Relaxed structures: Ag(111) on Ta-ended Ta2N(10−11) (ε-Fe2N structure)

The metal film is strained to fit the substrate, and the learned potential PET-MAD placed it. DFT then relaxed the substrate's upper half and the film's two nearest planes, with the rest of the film rigid.

The substrate's slab alone (18 N and 36 Ta atoms), relaxed in r2SCAN+rVV10:
54
Lattice="5.2859 4.9132 0 -9.1474 4.9132 0 0 0 29.3116" pbc="T T F"
N -6.467 6.242 5.5
N 0.75 6.242 5.5
Ta -4.422 5.923 5.64
Ta 2.795 5.923 5.64
Ta 0.628 1.229 5.957
N -2.792 4.616 6.042
N 4.425 4.616 6.042
Ta -1.303 6.143 5.957
Ta -4.347 3.144 6.505
Ta 2.87 3.144 6.505
N 0.734 3.155 6.614
N -1.196 8.068 6.614
Ta -1.4 3.26 6.89
Ta -3.331 8.173 6.89
Ta -6.384 5.086 7.452
Ta 0.833 5.086 7.452
Ta -3.265 5.369 8.083
Ta 3.951 5.369 8.083
Ta 0.946 2.275 8.646
Ta -0.985 7.189 8.646
N -1.193 2.412 8.883
N -3.124 7.325 8.883
Ta -3.318 2.491 9.107
Ta -5.249 7.405 9.107
N -6.71 5.871 9.438
N 0.506 5.871 9.438
Ta -0.965 4.348 9.728
Ta -2.895 9.261 9.728
N -3.102 4.453 9.996
N 4.115 4.453 9.996
Ta -5.254 4.555 10.255
Ta 1.963 4.552 10.258
Ta -0.969 1.52 10.889
Ta -2.903 6.432 10.879
Ta 0.062 6.652 11.346
Ta -7.159 6.655 11.352
Ta -2.896 3.593 11.918
Ta -4.826 8.506 11.919
N -5.039 3.7 12.205
N 2.175 3.703 12.217
Ta 0.033 3.81 12.597
Ta -1.897 8.734 12.569
N -3.352 7.171 12.848
N -1.425 2.258 12.901
Ta 2.363 5.703 13.048
Ta -4.837 5.691 13.065
N -6.938 5.76 13.422
N 0.274 5.756 13.415
Ta 0.143 0.954 13.545
Ta -1.787 5.884 13.53
Ta -4.779 2.778 14.04
Ta 2.473 2.781 14.046
Ta -2.189 3.328 14.544
Ta -4.037 8.164 14.548

The substrate's slab alone (18 N and 36 Ta atoms), relaxed in r2SCAN+rVV10:
54
Lattice="5.2859 4.9132 0 -9.1474 4.9132 0 0 0 29.3116" pbc="T T F"
N -6.467 6.242 5.5
N 0.75 6.242 5.5
Ta -4.422 5.923 5.64
Ta 2.795 5.923 5.64
Ta 0.628 1.229 5.957
N -2.792 4.616 6.042
N 4.425 4.616 6.042
Ta -1.303 6.143 5.957
Ta -4.347 3.144 6.505
Ta 2.87 3.144 6.505
N 0.734 3.155 6.614
N -1.196 8.068 6.614
Ta -1.4 3.26 6.89
Ta -3.331 8.173 6.89
Ta -6.384 5.086 7.452
Ta 0.833 5.086 7.452
Ta -3.265 5.369 8.083
Ta 3.951 5.369 8.083
Ta 0.946 2.275 8.646
Ta -0.985 7.189 8.646
N -1.193 2.412 8.883
N -3.124 7.325 8.883
Ta -3.318 2.491 9.107
Ta -5.249 7.405 9.107
N -6.71 5.871 9.438
N 0.506 5.871 9.438
Ta -0.965 4.348 9.728
Ta -2.895 9.261 9.728
N -3.102 4.453 9.996
N 4.115 4.453 9.996
Ta -5.256 4.552 10.254
Ta 1.961 4.552 10.254
Ta -0.971 1.519 10.885
Ta -2.901 6.433 10.885
Ta -7.156 6.653 11.349
Ta 0.061 6.653 11.349
Ta -2.893 3.589 11.917
Ta -4.824 8.503 11.917
N -5.038 3.702 12.209
N 2.179 3.702 12.209
Ta 0.037 3.816 12.582
Ta -1.893 8.729 12.582
N -1.418 2.257 12.877
N -3.349 7.17 12.877
Ta -4.84 5.695 13.056
Ta 2.377 5.695 13.056
N -6.935 5.758 13.413
N 0.282 5.758 13.413
Ta 0.15 0.963 13.545
Ta -1.781 5.877 13.545
Ta -4.76 2.781 14.043
Ta 2.457 2.781 14.043
Ta -2.147 3.292 14.544
Ta -4.077 8.205 14.544

The strained film alone (40 Ag atoms), relaxed in r2SCAN+rVV10:
40
Lattice="5.2859 4.9132 0 -9.1474 4.9132 0 0 0 29.3116" pbc="T T F"
Ag -1.848 2.482 16.647
Ag 1.039 2.482 16.646
Ag -6.421 4.939 16.646
Ag -3.535 4.939 16.646
Ag -0.648 4.939 16.646
Ag 2.239 4.939 16.646
Ag 5.125 4.939 16.646
Ag -5.222 7.395 16.646
Ag -2.335 7.395 16.647
Ag 0.552 7.395 16.647
Ag -1.567 0.843 19
Ag -6.14 3.3 19.001
Ag -3.254 3.3 19
Ag -0.367 3.3 19
Ag 2.52 3.3 19
Ag -7.827 5.756 19
Ag -4.941 5.756 19
Ag -2.054 5.756 19
Ag 0.833 5.756 19
Ag -3.741 8.213 19
Ag -2.979 1.651 21.339
Ag -0.092 1.651 21.339
Ag -7.553 4.108 21.339
Ag -4.666 4.108 21.339
Ag -1.779 4.108 21.339
Ag 1.107 4.108 21.339
Ag 3.994 4.108 21.339
Ag -6.353 6.565 21.339
Ag -3.466 6.565 21.339
Ag -0.58 6.565 21.339
Ag -4.503 2.47 23.692
Ag -1.617 2.47 23.692
Ag 1.27 2.47 23.692
Ag -9.077 4.927 23.692
Ag -6.191 4.927 23.692
Ag -3.304 4.927 23.692
Ag -0.417 4.927 23.692
Ag 2.469 4.927 23.692
Ag -4.991 7.383 23.692
Ag -2.104 7.384 23.692
